Relaxed structures from a DFT study of a free-standing (110) film of 16 cation layers cut from monoclinic (P21/c) ZrO2; bare

They can include metastable forms, forms that only their symmetry keeps from distorting, and reference structures, such as a clean host or a free molecule. Many lattices were held, and may come from another functional. Learned potentials proposed many of the starting structures, and made any amorphous part.

A film (64 O and 32 Zr atoms), relaxed in r2SCAN+rVV10:
96
Lattice="5.2913 0 0 -0.8144 7.2829 0 0 0 41.6" pbc="T T F"
O 3.344 2.099 7.008
O 0.571 2.003 7.064
O 2.225 6.389 7.148
O -0.469 5.782 7.343
Zr 4.683 3.695 7.376
Zr 4.582 0.344 7.502
O 1.053 4.007 8.51
Zr 2.025 2.185 8.631
Zr 1.201 6.05 8.792
O 3.685 3.569 9.03
O 0.743 0.452 9.102
O 3.413 0.542 9.216
O -0.256 5.527 10.646
O 2.397 5.619 10.56
O 2.022 2.632 10.724
Zr 4.657 0.015 10.885
Zr 3.75 3.874 11.081
O 4.663 2.048 11.314
O 1.126 0.302 12.051
Zr 1.166 5.754 12.345
Zr 1.127 2.306 12.528
O 2.96 6.931 12.676
O 2.531 4.034 12.824
O -0.115 4.077 12.782
O 2.401 1.849 14.208
O 5.043 1.776 14.268
O 1.139 6.225 14.365
Zr 3.821 3.559 14.496
Zr 3.749 0.111 14.686
O 3.781 5.55 15.024
O 0.324 3.838 15.657
Zr 1.166 1.995 15.996
Zr 0.291 5.827 16.192
O 2.972 3.15 16.319
O 5.165 0.327 16.411
O 2.521 0.268 16.469
O 4.223 5.301 17.911
O 1.578 5.366 17.85
O 1.122 2.48 18.001
Zr 2.995 7.087 18.128
Zr 2.929 3.634 18.319
O 3.766 1.788 18.674
O 0.325 0.082 19.285
Zr 0.346 5.518 19.641
Zr 0.282 2.066 19.834
O 4.344 3.852 20.049
O 2.156 6.67 19.959
O 1.698 3.788 20.109
O 1.572 1.605 21.491
O 4.218 1.542 21.551
O 0.301 6.006 21.641
Zr 2.988 3.327 21.766
Zr 2.111 7.158 21.959
O 2.946 5.311 22.314
O 4.796 3.605 22.925
Zr 0.341 1.759 23.281
Zr -0.538 5.589 23.472
O 2.149 2.913 23.598
O 1.693 0.026 23.749
O 4.339 0.092 23.689
O 0.751 5.125 25.131
O 3.398 5.065 25.19
O 0.3 2.242 25.281
Zr 2.165 6.849 25.407
Zr 2.106 3.398 25.603
O 2.949 1.555 25.942
O 3.967 7.125 26.576
Zr -0.478 5.28 26.914
Zr 4.742 1.833 27.104
O 1.318 6.45 27.234
O 3.52 3.616 27.332
O 0.871 3.543 27.392
O 3.386 1.315 28.818
O 0.74 1.359 28.777
O -0.502 5.743 28.924
Zr 2.143 3.084 29.073
Zr 1.291 6.92 29.255
O 2.146 5.089 29.548
O 3.898 3.343 30.287
Zr 4.81 1.519 30.519
Zr 3.904 5.376 30.716
O 1.247 2.76 30.877
O 0.059 7.055 31.04
O 2.712 7.148 30.955
O -0.143 4.848 32.384
O 2.526 4.939 32.498
O 4.874 1.822 32.57
Zr 1.254 6.625 32.807
Zr 1.243 3.206 32.97
O 2.215 1.385 33.09
Zr 3.979 5.045 34.098
Zr 3.875 1.696 34.224
O 2.923 6.892 34.257
O 2.696 3.388 34.537
O 0.229 6.286 34.451
O -0.077 3.293 34.592
